Relaxed structures: AuV on amorphous ZrO2

The learned potential PET-MAD made the oxide and the electrode by melting and quenching. DFT then relaxed the atoms toward forces of 0.1 eV/Å.

A periodic stack of oxide and electrode (Au40O84V39Zr42), relaxed in r2SCAN:
205
Lattice="10.5 0 0 0 10.5 0 0 0 26.7171" pbc="T T T"
O 8.71 1.007 0.004
O 7.007 5.431 0.165
Zr 4.304 9.543 0.216
Zr 1.324 6.187 0.323
Zr 3.59 2.697 0.386
O 8.109 7.853 0.945
Zr 10.155 2.522 0.997
Zr 9.507 9.452 0.988
O 0.502 7.835 1.131
O 3.58 0.656 1.21
O 0.657 4.439 1.15
Zr 6.935 1.288 1.287
O 5.391 2.964 1.449
O 0.349 0.505 1.5
O 8.16 3.085 1.621
O 5.371 8.506 1.656
O 5.093 5.776 1.885
O 7.821 10.138 2.01
Zr 7.028 4.758 2.132
O 2.317 6.179 2.189
O 2.789 2.816 2.295
O 2.783 8.957 2.264
Zr 2.116 0.424 2.644
Zr 4.044 7.348 2.823
Zr 7.221 8.287 2.777
O 0.098 2.71 3.063
O 7.862 6.301 3.15
O 9.476 8.561 3.141
O 6.063 1.212 3.231
Zr 1.465 4.314 3.174
Zr 0.995 7.8 3.192
Zr 4.574 2.763 3.498
O 0.195 5.895 3.628
O 6.135 4.103 3.879
O 1.011 9.824 3.939
O 5.586 7.695 4.075
O 8.829 0.949 4.246
O 3.349 4.378 4.216
O 3.255 1.154 4.261
O 2.698 7.483 4.452
O 7.564 9.276 4.718
O 8.7 4.284 4.804
Zr 6.869 0.877 5.027
Zr 9.17 6.213 4.962
Zr 9.729 9.728 5.013
Zr 9.802 2.553 5.112
O 1.056 3.695 5.19
O 0.166 7.798 5.395
O 5.265 2.31 5.507
Zr 6.706 4.103 5.89
O 7.256 6.292 5.862
Zr 6.141 8.224 6.008
O 0.054 0.841 6.125
O 7.794 2.351 6.106
O 5.457 10.219 6.06
Zr 3.737 0.832 6.228
Zr 2.79 4.341 6.168
Zr 2.189 7.818 6.371
O 2.315 9.894 6.505
O 4.824 4.797 6.553
O 4.291 7.589 6.627
O 1.909 5.91 6.903
O 2.945 2.553 7.093
V 1.024 0.298 7.726
Au 9.655 5.222 7.678
V 5.076 6.221 7.741
Au 8.614 8.826 7.724
V 7.25 6.436 7.906
Au 9.854 2.606 8.546
V 1.97 1.903 8.59
Au 4.803 2.669 9.126
Au 7.468 4.011 9.147
Au 0.692 8.471 9.066
Au 4.04 10.401 9.135
Au 6.175 8.519 9.183
Au 3.275 7.684 9.403
Au 2.141 5.104 9.504
Au 9.531 0.141 9.775
Au 9.224 6.684 10.013
Au 5.166 5.352 10.114
Au 6.636 0.72 10.191
Au 1.806 0.323 10.751
Au 0.753 3.02 10.864
V 8.567 2.241 11.312
Au 7.967 9.023 11.336
V 4.257 1.379 11.393
V 6.116 3.199 11.402
V 3.304 3.658 11.449
V 5.029 7.75 11.559
V 8.913 4.162 11.653
V 3.298 6.428 11.715
Au 0.666 5.731 11.95
Au 7.363 6.33 12.02
Au 1.471 8.379 11.978
Au 10.348 0.724 12.7
V 5.155 5.209 12.8
Au 3.758 9.727 12.785
V 2.432 1.934 12.917
Au 6.641 1.26 13.244
Au 9.576 7.99 13.362
V 0.568 3.557 13.505
V 6.998 4.012 13.617
Au 6.344 9.048 13.568
V 4.564 2.892 13.662
V 2.742 4.75 13.797
V 9.332 5.354 13.925
V 8.832 2.658 14.104
Au 4.009 7.165 14.168
V 1.188 6.775 14.486
V 1.379 9.52 14.498
V 7.108 6.699 14.634
Au 8.661 10.211 14.669
Au 3.598 0.719 15.062
Au 0.557 1.636 15.353
V 2.859 3.24 15.569
V 5.185 4.821 15.562
V 5.99 2.61 15.816
V 8.036 4.528 15.812
V 0.495 4.741 15.768
V 2.463 8.736 15.83
V 9.153 7.228 15.947
V 2.863 5.769 16.148
Au 5.513 8.31 16.133
Au 8.234 1.59 16.628
Au 0.009 9.638 17.006
V 7.756 9.491 17.142
V 7.214 6.494 17.204
Au 5.146 0.325 17.314
Au 0.945 7.036 17.393
Au 2.259 0.881 17.585
V 10.351 2.407 17.815
V 6.739 3.744 17.761
Au 4.21 2.977 17.979
Au 9.363 4.97 17.976
Au 4.848 5.787 18.151
Au 1.706 4.354 18.296
Au 3.59 8.328 18.264
V 8.862 7.875 18.584
V 6.368 8.722 18.689
V 9.376 0.486 19.032
V 7.099 1.065 19.049
O 7.05 2.929 19.482
V 0.921 1.95 19.634
O 10.292 7.421 19.958
Zr 4.009 0.39 20.068
O 7.642 8.022 20.083
O 6.04 10.153 20.096
O 0.48 0.227 20.306
Zr 6.916 6.102 20.391
O 2.824 2.098 20.65
O 8.787 5.143 20.642
O 8.243 0.913 20.706
Zr 0.4 5.594 20.7
O 4.824 5.587 20.688
Zr 8.532 3.078 20.949
Zr 4.491 3.551 20.975
Zr 3.87 7.421 20.96
Zr 0.831 8.85 21.037
O 0.15 3.108 21.114
O 1.946 6.988 21.062
O 3.101 9.433 21.114
O 5.086 1.597 21.525
Zr 7.443 9.662 21.588
O 6.622 4.126 21.687
O 5.926 7.608 21.767
O 9.425 9.021 21.82
O 2.739 4.415 21.912
Zr 1.738 2.675 22.307
O 0.142 5.506 22.639
O 5.843 9.982 22.935
O 2.711 1.088 23.219
O 8.712 3.182 23.157
O 3.687 7.149 23.219
O 1.082 8.802 23.219
O 4.542 3.366 23.269
O 8.202 0.223 23.374
Zr 4.832 1.19 23.595
Zr 6.617 4.126 23.684
Zr 5.691 8.094 23.788
Zr 9.623 9.357 23.82
Zr 3.241 5.001 23.946
O 7.808 8.121 23.884
O 1.579 3.544 24.138
O 10.465 0.767 24.306
O 8.043 5.428 24.338
Zr 10.017 4.736 24.365
O 5.269 5.555 24.411
O 6.561 2.238 24.501
Zr 2.48 8.182 24.583
Zr 8.593 1.711 24.711
O 4.255 9.303 24.737
O 1.818 6.225 24.918
Zr 1.808 1.051 25.121
O 3.85 1.601 25.42
O 9.664 3.184 25.688
Zr 8.132 7.064 25.8
O 6.056 7.653 25.767
O 9.514 8.784 25.754
O 9.98 6.052 25.924
O 2.062 9.741 25.872
O 3.595 4.558 26.146
Zr 5.055 6.052 26.575
O 3.407 7.415 26.555
O 5.901 0.244 26.702
O 1.578 2.253 26.679

A periodic stack of oxide and electrode (Au40O84V39Zr42), relaxed in r2SCAN:
205
Lattice="10.5 0 0 0 10.5 0 0 0 27.3266" pbc="T T T"
O 8.038 9.806 0.139
O 8.345 7.22 0.156
Zr 1.918 3.615 0.279
Zr 9.269 3.278 0.484
O 2.835 1.714 0.659
O 0.209 4.918 1.04
O 3.049 6.782 1.099
O 0.465 7.437 1.087
O 0.394 2.395 1.298
Zr 9.427 8.859 1.284
O 8.159 1.754 1.365
O 5.624 1.388 1.513
O 8.004 4.504 1.486
O 0.655 9.984 1.744
O 3.414 3.879 1.783
O 5.814 5.579 1.882
Zr 2.291 8.61 1.902
O 3.495 10.267 2.395
Zr 3.885 1.949 2.467
Zr 3.929 5.756 2.573
Zr 0.134 6.127 2.799
O 8.974 7.535 2.755
Zr 0.099 1.114 2.88
O 8.832 10.111 2.919
Zr 7.185 1.268 3.118
Zr 7.119 4.944 3.334
O 3.829 7.817 3.268
O 6.045 3.086 3.44
O 1.956 1.858 3.49
O 1.965 5.274 3.487
O 6.364 9.914 3.524
O 1.116 7.824 3.567
O 9.019 2.102 3.78
O 9.169 5.162 3.936
O 6.847 6.805 4.242
Zr 7.944 8.592 4.214
Zr 4.461 9.488 4.173
O 4.586 5.157 4.47
O 4.235 1.39 4.571
O 0.277 0.679 4.998
O 2.66 9.631 5.247
O 7.059 1.627 5.325
Zr 2.202 1.121 5.422
Zr 2.471 4.901 5.437
Zr 5.604 3.018 5.537
O 6.978 4.558 5.504
O 9.415 7.603 5.546
Zr 1.433 7.835 5.609
O 5.449 8.461 5.634
O 8.289 9.882 5.731
Zr 9.027 1.532 5.839
O 0.684 5.803 5.8
Zr 5.489 6.526 5.915
Zr 9.014 5.465 6.018
O 3.144 6.743 5.988
O 1.667 3.037 6.28
O 9.531 3.444 6.452
O 3.97 3.862 6.526
O 7.449 6.683 6.961
O 0.686 8.712 7.187
Zr 9.242 8.884 7.235
O 9.591 0.454 7.556
V 2.916 3.001 7.851
V 0.483 3.428 7.864
Au 5.149 9.241 7.98
Au 5.372 1.625 8.079
Au 2.827 0.499 8.419
V 0.31 1.237 8.673
Au 4.787 6.467 8.737
V 7.391 6.376 8.757
Au 6.541 3.944 8.914
Au 9.921 5.764 8.851
Au 2.747 8.347 9.149
Au 2.263 5.116 9.349
Au 7.138 0.054 9.373
Au 8.989 2.911 9.838
Au 8.751 8.315 9.962
Au 3.743 2.785 10.265
V 1.14 10.242 10.464
V 4.858 9.671 10.608
V 1.158 2.155 10.786
Au 0.83 7.291 10.79
V 9.261 0.475 11.047
V 4.595 5.075 11.024
Au 6.319 7.208 11.078
V 3.57 7.065 11.38
Au 0.555 4.622 11.576
V 6.929 1.524 11.669
Au 7.149 4.268 11.687
V 7.1 9.643 11.91
Au 3.337 0.789 11.979
Au 8.847 6.362 12.066
V 9.408 2.516 12.415
V 9.757 8.892 12.401
Au 2.004 8.937 12.638
V 4.601 8.879 12.739
Au 4.883 3.135 12.92
V 0.632 0.664 12.984
V 5.207 5.972 13.199
V 1.561 2.779 13.279
Au 2.807 5.183 13.289
V 8.457 0.201 13.617
V 0.688 6.889 13.764
Au 5.736 0.61 13.967
V 7.589 2.745 13.965
Au 6.725 8.014 14.075
Au 9.945 4.454 14.17
V 3.106 0.107 14.52
V 9.141 7.367 14.508
V 3.011 7.613 14.722
V 0.438 9.504 14.726
Au 7.23 5.314 14.796
V 9.824 1.692 14.965
Au 3.229 3.217 15.355
V 5.799 3.023 15.539
V 4.643 6.007 15.457
V 1.58 1.216 15.586
V 1.772 5.583 15.759
Au 5.061 9.039 15.946
Au 8.353 9.412 16.017
V 9.705 5.96 16.264
V 0.605 7.831 16.348
V 6.816 1.07 16.37
Au 8.4 3.292 16.535
V 2.482 9.573 16.642
V 4.503 1.042 16.819
Au 0.663 3.371 16.87
V 3.104 7.304 17.227
Au 10.442 0.12 17.387
Au 3.669 4.74 17.713
Au 5.581 6.934 18.024
Au 6.004 3.357 18.096
Au 9.223 7.851 18.194
Au 2.385 1.343 18.273
Au 7.876 5.457 18.254
Au 0.957 5.793 18.294
V 6.745 9.29 18.509
Au 8.112 1.217 18.57
V 4.401 9.417 18.558
Au 1.451 8.735 18.954
V 5.416 0.956 19.12
O 7.49 8.747 20.204
O 4.224 10.223 20.323
O 0.694 5.164 20.508
O 5.505 2.273 20.709
O 3.402 4.411 20.65
Zr 2.44 6.117 20.787
O 8.349 3.495 20.872
Zr 9.557 8.485 20.957
Zr 5.681 8.955 21.184
O 3.759 7.68 21.284
Zr 2.461 9.62 21.531
O 8.994 6.532 21.593
O 9.396 10.347 21.587
Zr 3.804 2.835 21.735
Zr 9.72 4.614 21.675
O 0.986 8.015 21.747
O 2.413 1.258 21.857
Zr 6.825 3.041 22.103
O 6.62 10.256 22.5
O 6.089 7.317 22.558
O 5.377 4.22 22.822
O 2.482 5.913 22.806
O 4.106 9.437 22.84
O 0.279 3.627 23.223
O 5.08 1.873 23.315
O 8.232 4.648 23.349
Zr 7.82 6.694 23.343
O 9.039 8.45 23.347
O 1.326 9.95 23.278
Zr 8.575 0.099 23.373
Zr 4.129 7.239 23.408
O 7.893 2.065 23.487
O 2.854 3.211 23.589
Zr 1.591 1.403 23.8
Zr 5.297 0.033 24.131
Zr 0.615 8.151 24.108
O 10.124 1.211 24.286
Zr 1.899 4.855 24.515
O 0.13 6.114 24.487
Zr 9.252 3.255 24.67
O 2.507 7.785 24.667
O 4.036 5.697 24.846
Zr 4.793 3.447 24.865
O 3.008 0.614 25.042
O 4.981 8.453 25.012
O 7.18 10.157 25.025
O 7.318 6.796 25.214
O 5.291 1.534 25.864
O 10.396 8.306 25.935
O 0.511 3.384 25.952
O 3.145 3.586 26.027
O 6.14 4.165 26.128
O 8.375 2.221 26.235
O 8.862 4.798 26.31
Zr 6.8 8.472 26.333
O 1.841 5.754 26.437
Zr 3.547 7.173 26.443
Zr 10.28 6.369 26.638
Zr 3.717 0.311 26.905
Zr 6.935 1.005 27.14
O 5.502 7.025 27.118
O 2.835 9.011 27.221
O 5.511 9.877 27.157
Zr 6.96 5.548 27.267

A periodic stack of oxide and electrode (Au40O84V39Zr42), relaxed in r2SCAN:
205
Lattice="10.5 0 0 0 10.5 0 0 0 26.9356" pbc="T T T"
Zr 4.047 4.323 0.009
O 3.043 2.389 0.11
O 5.782 5.547 0.177
Zr 7.785 9.764 0.204
Zr 7.597 2.357 0.389
O 9.535 3.481 0.377
O 1.791 8.378 0.641
O 0.91 0.995 0.916
O 2.979 5.763 1.04
O 6.191 0.599 1.133
O 9.721 9.085 1.085
O 3.453 0.048 1.265
O 8.713 0.874 1.278
O 8.068 6.246 1.362
Zr 6.068 6.993 1.607
O 1.356 3.513 1.791
O 0.349 6.045 1.794
O 4.65 8.372 1.823
O 7.241 8.727 2.055
Zr 2.685 1.827 2.2
O 7.467 3.385 2.168
O 4.085 3.76 2.278
Zr 9.792 4.007 2.433
Zr 10.178 0.184 2.506
Zr 9.371 7.383 2.525
Zr 2.659 8.805 2.463
Zr 5.632 10.045 2.941
Zr 2.402 5.03 3
O 1.785 0.192 3.152
O 4.445 1.359 3.204
Zr 5.841 2.87 3.278
O 0.443 8.651 3.274
O 10.068 2.213 3.377
O 5.996 6.32 3.438
O 8.897 5.428 3.526
O 2.639 7.013 3.53
O 6.825 1.107 3.832
O 3.952 9.503 3.97
O 0.634 4.536 4.172
O 9.223 10.297 4.233
O 2.378 2.448 4.307
O 8.863 7.613 4.602
O 6.465 9.181 4.767
O 3.185 5.006 4.978
Zr 2.861 0.377 5.072
O 5.842 3.557 5.089
Zr 6.531 7.152 5.125
Zr 0.492 2.621 5.263
Zr 7.671 0.158 5.434
Zr 9.614 5.664 5.376
Zr 0.05 8.983 5.366
Zr 2.826 7.002 5.618
O 0.814 0.637 5.677
O 0.645 6.936 5.736
O 2.142 8.97 5.661
O 9.322 3.689 5.996
O 4.771 7.186 5.998
O 7.577 5.651 6.076
O 4.086 1.412 6.195
Zr 3.763 3.388 6.191
O 7.42 1.745 6.617
Zr 7.141 3.689 6.733
O 9.038 9.593 6.676
O 1.78 3.096 6.847
O 5.253 4.107 7.477
Au 7.244 7.141 8.261
Au 0.83 0.662 8.534
Au 2.034 5.881 8.491
V 8.834 9.553 8.548
Au 9.958 7.006 8.649
Au 4.448 7.268 8.587
V 2.106 3.192 8.718
Au 1.907 8.64 8.703
Au 10.083 4.205 8.812
Au 8.639 1.751 8.899
V 4.196 4.341 9.058
Au 4.268 1.505 9.411
Au 6.375 9.611 9.402
Au 6.543 3.208 10.11
V 10.317 9.423 10.258
Au 6.087 5.952 10.489
Au 3.908 9.184 10.55
V 8.228 7.917 10.594
V 2.033 1.351 10.848
V 10.383 2.216 10.794
V 1.654 4.37 10.835
V 3.232 6.266 10.942
V 8.416 0.087 11.039
Au 8.685 4.977 11.068
V 3.773 3.472 11.272
Au 0.456 6.797 11.306
V 6.029 0.792 11.377
Au 1.489 9.228 12.219
V 3.753 0.533 12.292
V 6.208 9.167 12.277
Au 8.184 2.458 12.396
V 9.024 8.759 12.533
V 10.498 0.978 12.652
Au 4.922 5.356 12.84
Au 7.507 6.619 12.947
V 2.283 2.602 12.965
Au 10.494 3.904 13.059
V 2.282 5.615 13.08
Au 5.563 2.524 13.194
Au 3.855 8.11 13.226
V 7.55 0.15 13.633
Au 10.317 6.614 13.991
Au 2.413 0.089 14.39
V 5.165 0.08 14.431
V 3.71 3.522 14.726
V 6.206 8.3 14.697
Au 10.05 9.626 14.727
Au 6.577 4.6 14.945
V 4.111 6.184 15.158
V 1.9 7.804 15.242
Au 8.836 1.824 15.292
Au 1.086 2.385 15.375
V 1.732 5.016 15.397
Au 8.128 6.858 15.742
V 6.156 1.779 15.776
V 7.655 9.726 15.882
Au 9.641 4.454 16.091
V 3.764 8.836 16.124
V 3.553 1.387 16.337
V 4.485 4.127 16.627
V 0.193 6.989 16.698
Au 1.288 9.963 16.793
V 5.712 7.241 16.863
V 5.492 9.986 17.023
V 2.987 6.396 17.253
Au 6.969 3.663 17.618
Au 2.246 3.403 17.779
Au 7.738 0.956 18.002
V 5.051 1.861 18.098
Au 9.563 9.096 18.14
Au 0.084 1.391 18.229
V 0.702 5.594 18.315
V 3.307 10.434 18.367
V 1.796 8.012 18.459
Au 8.501 6.291 18.62
V 4.327 8.152 18.73
Au 5.375 5.558 18.777
Au 7 8.669 18.803
Au 9.345 3.634 18.91
O 4.101 1.237 19.576
O 1.298 6.688 19.821
O 2.194 9.904 20.034
Zr 2.754 2.785 20.533
O 4.129 4.169 20.513
O 4.064 7.976 20.581
Zr 3.225 6.029 20.734
O 10.089 8.488 20.856
Zr 4.297 10.094 20.969
Zr 7.338 4.927 21.111
Zr 0.515 10.307 21.113
O 0.852 1.924 21.311
O 1.686 4.577 21.282
O 9.255 4.834 21.623
Zr 0.164 6.543 21.659
Zr 8.075 8.758 21.69
O 6.133 9.675 21.726
O 3.482 1.444 21.907
O 6.803 6.665 21.878
O 9.046 0.033 22.005
O 1.951 7.183 22.438
Zr 0.12 3.461 22.482
O 3.987 5.675 22.633
O 6.462 4.131 22.776
O 9.282 7.429 22.858
O 3.781 9.783 22.991
O 1.274 10.073 22.969
O 6.802 1.238 23.451
O 0.521 5.253 23.474
O 2.002 3.031 23.576
Zr 5.752 6.157 23.598
Zr 2.56 1.032 23.737
O 9.439 2.481 23.676
O 7.65 9.143 23.759
Zr 2.498 5.005 23.88
Zr 5.685 9.892 23.887
Zr 8.699 0.69 23.971
Zr 2.673 8.31 24.009
O 4.884 7.884 24.067
Zr 6.054 2.883 24.451
O 4.502 1.327 24.605
O 7.523 6.24 24.57
O 4.576 4.403 24.838
Zr 9.146 7.801 24.835
O 2.804 6.616 25.176
O 0.795 8.124 25.174
O 0.911 1.28 25.297
O 2.747 9.984 25.381
O 9.475 9.824 25.468
O 7.5 3.705 25.632
O 7.703 1.032 25.805
O 5.769 9.761 25.909
O 1.894 4.466 25.993
O 9.869 6.199 26.057
Zr 7.948 5.542 26.405
O 7.759 7.886 26.376
Zr 0.878 9.917 26.359
Zr 4.576 0.704 26.691
O 5.525 2.647 26.702
Zr 0.93 2.776 26.658
Zr 1.335 6.53 26.754

A periodic stack of oxide and electrode (Au40O84V39Zr42), relaxed in r2SCAN:
205
Lattice="10.5 0 0 0 10.5 0 0 0 26.8866" pbc="T T T"
Zr 10.471 7.089 0.004
O 5.726 3.772 0.095
Zr 7.385 5.161 0.175
Zr 6.897 8.607 0.169
O 8.336 3.061 0.33
Zr 6.618 1.838 0.41
O 1.972 5.839 0.429
O 7.716 10.441 0.353
Zr 4.001 5.717 0.526
O 10.113 1.212 1.053
O 8.106 7.225 1.192
O 3.701 7.768 1.212
O 0.273 3.704 1.301
O 10.253 8.999 1.402
O 2.341 10.436 1.384
O 5.087 1.351 1.706
O 3.298 4.056 1.74
O 0.047 6.469 1.965
O 5.912 8.973 2.009
O 7.783 4.672 2.121
O 5.314 6.005 2.155
O 7.47 1.779 2.364
Zr 9.079 3.011 2.45
Zr 1.465 4.994 2.392
Zr 0.735 0.175 2.523
Zr 3.862 2.39 2.902
Zr 9.251 7.79 2.956
Zr 4.556 7.813 3.145
Zr 6.585 0.103 3.171
O 2.587 6.665 3.348
O 8.411 9.633 3.346
O 2.125 1.536 3.521
Zr 6.472 5.152 3.61
O 10.065 1.55 3.699
O 10.418 4.151 3.72
O 5.106 3.627 3.992
O 7.791 6.701 4.064
O 0.392 9.322 4.083
O 4.997 1.062 4.344
O 2.472 4.056 4.281
O 3.314 8.951 4.542
O 5.906 9.05 4.518
O 7.866 3.818 4.562
O 10.353 6.795 4.596
O 5.167 6.473 4.717
Zr 1.718 7.662 4.815
O 7.62 1.034 4.912
Zr 0.976 2.693 4.933
Zr 9.277 10.491 5.199
Zr 9.248 5.216 5.331
Zr 6.259 2.469 5.514
Zr 3.75 5.011 5.597
Zr 6.9 7.682 5.914
Zr 4.606 9.947 5.937
O 8.424 8.906 6.03
O 0.304 1.095 6.112
O 2.544 6.477 6.141
O 5.791 4.435 6.235
O 0.055 4.052 6.295
O 8.022 6.135 6.593
O 5.826 0.874 6.776
O 5.421 8.524 6.975
Au 3.076 2.95 7.387
V 0.725 1.5 7.942
V 5.764 3.928 7.99
Au 8.343 2.533 8.128
V 0.477 3.472 8.053
V 5.491 1.828 8.293
Au 3.241 0.36 8.468
Au 9.052 10.45 8.567
Au 8.092 5.188 8.741
Au 9.578 7.654 8.671
Au 3.749 5.379 8.833
Au 1.045 9.521 9.174
Au 5.98 6.839 9.933
Au 5.265 9.525 9.961
Au 0.231 5.154 10.092
Au 2.92 7.699 10.128
Au 2.341 3.317 10.152
Au 7.138 1.372 10.323
Au 10.417 1.891 10.724
Au 5.564 4 10.709
V 8.467 3.768 10.936
V 8.493 6.64 10.92
Au 8.032 9.278 10.906
Au 4.144 1.409 11.02
V 0.287 7.716 11.008
V 2.13 5.845 11.89
Au 0.943 10.099 12.132
Au 4.648 6.103 12.303
V 6.037 0.205 12.447
V 6.022 8.345 12.394
V 3.743 9.144 12.36
V 7.487 5.295 12.463
V 6.849 2.712 12.581
V 1.23 3.398 12.577
V 8.771 0.795 12.684
V 3.622 3.506 12.722
V 10.229 5.521 12.69
V 8.896 7.759 12.933
V 9.263 3.303 13.176
V 1.126 7.654 13.336
V 3.041 1.328 13.423
Au 0.491 1.448 14.26
V 1.962 5.44 14.341
V 3.755 7.548 14.29
Au 7.353 9.511 14.45
V 2.192 9.77 14.525
V 4.701 9.972 14.528
Au 5.366 2.127 14.565
Au 6.758 6.841 14.556
V 8.091 1.478 14.674
Au 10.019 9.346 14.778
Au 4.711 4.856 14.944
V 9.565 6.123 14.882
V 2.74 3.135 14.994
Au 7.493 4.12 15.03
V 0.166 3.968 15.167
V 1.452 7.686 15.776
Au 3.49 0.979 16.339
V 5.799 8.478 16.417
V 3.75 6.623 16.584
V 3.544 8.905 16.642
Au 9.789 1.592 16.744
Au 7.272 0.277 17.046
Au 1.329 5.452 17.095
Au 0.988 9.885 17.208
Au 6.421 6.016 17.311
Au 9.142 4.617 17.395
Au 9.692 7.467 17.406
Au 1.706 2.78 17.511
Au 6.794 3.183 17.683
Au 4.336 2.411 18.638
Au 3.78 5.051 18.599
V 2.272 7.774 18.636
Au 7.329 8.369 18.664
V 5.148 10.335 18.663
V 9.366 10.142 18.756
V 2.932 10.492 18.78
V 4.487 8.042 18.857
V 8.969 1.753 19.154
O 10.29 9.333 20.248
O 10.325 2.466 20.281
O 7.553 1.903 20.448
O 2.006 7.131 20.394
O 2.519 0.671 20.515
O 5.529 10.383 20.547
O 7.171 5.402 20.607
O 4.72 7.62 20.755
Zr 7.527 10.376 20.899
O 9.997 6.002 21.043
Zr 0.389 0.663 21.121
Zr 6.623 3.577 21.087
O 4.621 4.064 21.215
O 2.062 4.269 21.186
Zr 3.504 5.87 21.358
Zr 0.305 7.783 21.377
Zr 3.228 2.539 21.53
Zr 0.026 4.175 21.486
Zr 6.705 7.003 21.515
Zr 3.798 9.629 21.511
O 8.029 8.547 21.769
O 9.198 0.593 22.235
O 1.851 9.206 22.226
O 8.547 3.72 22.351
O 1.379 1.917 22.564
O 3.967 0.89 22.731
O 5.227 6.107 22.748
O 6.221 2.821 22.964
O 2.512 6.547 23.036
O 6.849 0.036 23.075
O 10.316 8.27 23.329
O 4.581 8.78 23.263
O 0.314 4.693 23.411
O 7.781 6.702 23.4
O 3.334 3.457 23.504
Zr 8.065 1.776 23.599
Zr 8.363 8.915 23.827
Zr 8.794 5.053 24.079
Zr 1.838 8.332 24.165
Zr 5.164 0.035 24.428
Zr 2.288 1.662 24.447
Zr 5.148 7.101 24.519
Zr 2.049 5.089 24.565
O 9.217 2.989 24.738
Zr 5.24 3.444 24.71
O 8.876 0.151 24.768
O 2.859 10.137 24.829
O 6.992 4.631 24.941
O 6.544 8.662 24.893
O 0.884 6.613 25.082
O 6.603 1.661 25.199
O 4.155 1.8 25.315
O 4.09 5.164 25.312
O 3.431 7.631 25.433
O 1.607 3.392 25.55
O 0.668 1.055 25.606
O 8.945 8.324 25.895
O 9.239 5.47 26.127
O 1.071 8.847 26.135
Zr 10.344 2.775 26.421
O 5.041 9.882 26.417
O 5.929 6.669 26.493
Zr 9.848 10.161 26.509
Zr 3.157 9.303 26.883
